Crystal record: RaNiBr6 (R-3m)

This crystal was derived from RaPdCl6 (R-3m; itself a constructed crystal) by replacing Cl by Br, then replacing Pd by Ni.

How was it computed?
The geometry is from r2SCAN (our DFT code, 540 eV cutoff) under symmetry constraints. Values from PBEsol (our DFT code), the machine-learned potential PET-MAD-S 1.6 and the hybrid HSE06 (our DFT code) follow a separate relaxation.

Computing times, on virtual CPUs of a shared AMD EPYC server
Method | k-points | One run
r2SCAN (our DFT code) | 7×7×7 | 70 s on 1 CPU
PBEsol (our DFT code) | 7×7×7 | 51 s on 1 CPU
SCAN (VASP) | 7×7×7 | not given
HSE06 (our DFT code) | 7×7×7 | 42 s on 16 CPUs
PET-MAD-S 1.6 | n/a | under 1 s on 1 CPU
One run is the wall time to compute the 8-atom cell from scratch, at fixed geometry with those k-points, plus any analysis of its bands, orbitals and charges, which differs between methods.

The properties listed below are for a state with no moment on Ni. The formation energy's elemental references include the Br2 molecule. The density of states is a broadened average over interpolated bands, and can be 20% or more from the value at the Fermi level itself.

Where are the atoms?
The crystal is trigonal (R-3m). Its primitive cell in extended XYZ format, in Å:
8
Lattice="4.9944 2.8835 2.7747 -4.9944 2.8835 2.7747 0 -5.7671 2.7747" pbc="T T T"
Br 1.708 -0.986 5.551
Br -1.708 0.986 2.773
Br 0 1.973 5.551
Br 0 -1.973 2.773
Br -1.708 -0.986 5.551
Br 1.708 0.986 2.773
Ni 0 0 4.162
Ra 0 0 0

What does the calculation predict?
Property | r2SCAN | PBEsol | PET-MAD-S 1.6 | HSE06
Formation energy (eV/atom) | −1.207 | −1.074 | n/a | −1.061
Volume per atom (Å³) | 29.97 | 27.98 | 30.62 | 31.36
Bulk modulus (GPa) | n/a | 25 | 22 | 13
Density of states at E_F (states/eV per atom) | 0.34 | 0.41 | n/a | n/a
Shear modulus (GPa) | n/a | 10 | 11 | 5
Debye temperature from elasticity (K) | n/a | 144 | 155 | 109
Highest phonon at Γ (cm⁻¹) | 261 | 257 | 261 | 284

It has no band gap in r2SCAN, and the states at the Fermi level are mainly Br p and Ni d.

What is known of its stability?
At 0 K, r2SCAN finds it unstable, with imaginary vibration at the zone centre (down to 27i cm⁻¹).